Relaxed surfaces of Hf2NbB6 (P6/mmm)

Miller indices refer to the conventional cell with roughly a = 5.4 Å, c = 3.4 Å. A slab's termination, or an adsorbate's site, needn't be the most stable one. Unless it was free, the lattice is the bulk crystal's, which may come from another functional.

A (0001) slab with B12Nb2 beyond the crystal's formula (B48Hf12Nb8), relaxed in r2SCAN:
68
Lattice="5.4078 0 0 0 9.3665 0 0 0 28.7151" pbc="T T F"
Nb 0 0 7.889
B 0.909 1.544 9.231
B 4.498 1.544 9.231
B 1.841 3.177 9.226
B 3.567 3.177 9.226
B 1.841 6.19 9.226
B 3.567 6.19 9.226
B 0.909 7.823 9.231
B 4.498 7.823 9.231
B 1.795 0 9.256
B 3.612 0 9.256
B 0.963 4.683 9.254
B 4.444 4.683 9.254
Nb 0 0 10.948
Hf 2.704 1.576 10.924
Hf 0 3.137 10.875
Hf 0 6.23 10.875
Hf 2.704 7.79 10.924
Nb 2.704 4.683 11.023
B 1.801 0 12.645
B 3.607 0 12.645
B 0.899 1.556 12.643
B 4.509 1.556 12.643
B 1.802 3.122 12.641
B 3.605 3.122 12.641
B 0.905 4.683 12.642
B 4.503 4.683 12.642
B 1.802 6.244 12.641
B 3.605 6.244 12.641
B 0.899 7.811 12.643
B 4.509 7.811 12.643
Nb 0 0 14.358
Hf 2.704 1.562 14.358
Hf 0 3.122 14.358
Nb 2.704 4.683 14.358
Hf 0 6.244 14.358
Hf 2.704 7.804 14.358
B 1.801 0 16.07
B 3.607 0 16.07
B 0.899 1.556 16.072
B 4.509 1.556 16.072
B 1.802 3.122 16.074
B 3.605 3.122 16.074
B 0.905 4.683 16.073
B 4.503 4.683 16.073
B 1.802 6.244 16.074
B 3.605 6.244 16.074
B 0.899 7.811 16.072
B 4.509 7.811 16.072
Nb 2.704 4.683 17.692
Nb 0 0 17.767
Hf 2.704 1.576 17.791
Hf 0 3.137 17.84
Hf 0 6.23 17.84
Hf 2.704 7.79 17.791
B 1.795 0 19.459
B 3.612 0 19.459
B 0.909 1.544 19.485
B 4.498 1.544 19.485
B 1.841 3.177 19.489
B 3.567 3.177 19.489
B 0.963 4.683 19.461
B 4.444 4.683 19.461
B 1.841 6.19 19.489
B 3.567 6.19 19.489
B 0.909 7.823 19.485
B 4.498 7.823 19.485
Nb 0 0 20.827

A (0001) slab with B6 beyond the crystal's formula (B24Hf6Nb3), relaxed in r2SCAN:
33
Lattice="5.4078 0 0 -2.7039 4.6833 0 0 0 25.2864" pbc="T T F"
B 1.721 0 7.561
B 3.686 0 7.561
B -0.861 1.491 7.561
B 0.861 1.491 7.561
B -1.843 3.193 7.561
B 1.843 3.193 7.561
Hf 2.704 1.561 9.109
Hf 0 3.122 9.109
Nb 0 0 9.378
B 1.804 0 10.926
B 3.604 0 10.926
B -0.902 1.562 10.926
B 0.902 1.562 10.926
B -1.802 3.121 10.926
B 1.802 3.121 10.926
Nb 0 0 12.643
Hf 2.704 1.561 12.643
Hf 0 3.122 12.643
B 1.804 0 14.36
B 3.604 0 14.36
B -0.902 1.562 14.36
B 0.902 1.562 14.36
B -1.802 3.121 14.36
B 1.802 3.121 14.36
Nb 0 0 15.908
Hf 2.704 1.561 16.177
Hf 0 3.122 16.177
B 1.721 0 17.725
B 3.686 0 17.725
B -0.861 1.491 17.725
B 0.861 1.491 17.725
B -1.843 3.193 17.725
B 1.843 3.193 17.725

A (0001) slab with Nb2 beyond the crystal's formula (B36Hf12Nb8), relaxed in r2SCAN:
56
Lattice="5.4078 0 0 0 9.3665 0 0 0 25.2864" pbc="T T F"
Hf 0 6.265 7.577
Hf 2.704 7.785 7.577
Nb 2.704 4.74 7.737
Nb 0 9.31 7.737
B 1.803 0.047 9.161
B 3.605 0.047 9.161
B 0.888 1.577 9.186
B 4.52 1.577 9.186
B 1.816 3.107 9.186
B 3.591 3.107 9.186
B 0.901 4.636 9.161
B 4.506 4.636 9.161
B 1.804 6.243 9.238
B 3.604 6.243 9.238
B 0.9 7.806 9.238
B 4.508 7.806 9.238
Nb 0 0.016 10.893
Hf 2.704 1.566 10.922
Hf 0 3.117 10.922
Nb 2.704 4.667 10.893
Hf 0 6.234 10.938
Hf 2.704 7.816 10.938
B 1.787 0 12.643
B 3.62 0 12.643
B 0.893 1.552 12.631
B 4.515 1.552 12.631
B 1.811 3.132 12.631
B 3.597 3.132 12.631
B 0.916 4.683 12.643
B 4.491 4.683 12.643
B 1.811 6.235 12.655
B 3.597 6.235 12.655
B 0.893 7.815 12.655
B 4.515 7.815 12.655
Hf 2.704 1.55 14.349
Hf 0 3.133 14.349
Nb 2.704 4.699 14.393
Hf 0 6.25 14.364
Hf 2.704 7.8 14.364
Nb 0 9.35 14.393
B 0.9 1.56 16.049
B 4.508 1.56 16.049
B 1.804 3.123 16.049
B 3.604 3.123 16.049
B 0.901 4.73 16.126
B 4.506 4.73 16.126
B 1.816 6.26 16.1
B 3.591 6.26 16.1
B 0.888 7.79 16.1
B 4.52 7.79 16.1
B 1.803 9.319 16.126
B 3.605 9.319 16.126
Nb 0 0.057 17.549
Nb 2.704 4.627 17.549
Hf 2.704 1.582 17.709
Hf 0 3.102 17.709

A (0001) slab with B6Nb2 beyond the crystal's formula (B24Hf6Nb5), relaxed in r2SCAN:
35
Lattice="5.4078 0 0 -2.7039 4.6833 0 0 0 28.7151" pbc="T T F"
Nb 0 0 7.835
B 1.789 0 9.196
B 3.618 0 9.196
B -0.895 1.55 9.196
B 0.895 1.55 9.196
B -1.809 3.134 9.196
B 1.809 3.134 9.196
Nb 0 0 10.912
Hf 2.704 1.561 10.924
Hf 0 3.122 10.924
B 1.796 0 12.64
B 3.611 0 12.64
B -0.898 1.556 12.64
B 0.898 1.556 12.64
B -1.806 3.127 12.64
B 1.806 3.127 12.64
Nb 0 0 14.358
Hf 2.704 1.561 14.358
Hf 0 3.122 14.358
B 1.796 0 16.075
B 3.611 0 16.075
B -0.898 1.556 16.075
B 0.898 1.556 16.075
B -1.806 3.127 16.075
B 1.806 3.127 16.075
Nb 0 0 17.803
Hf 2.704 1.561 17.791
Hf 0 3.122 17.791
B 1.789 0 19.52
B 3.618 0 19.52
B -0.895 1.55 19.52
B 0.895 1.55 19.52
B -1.809 3.134 19.52
B 1.809 3.134 19.52
Nb 0 0 20.88
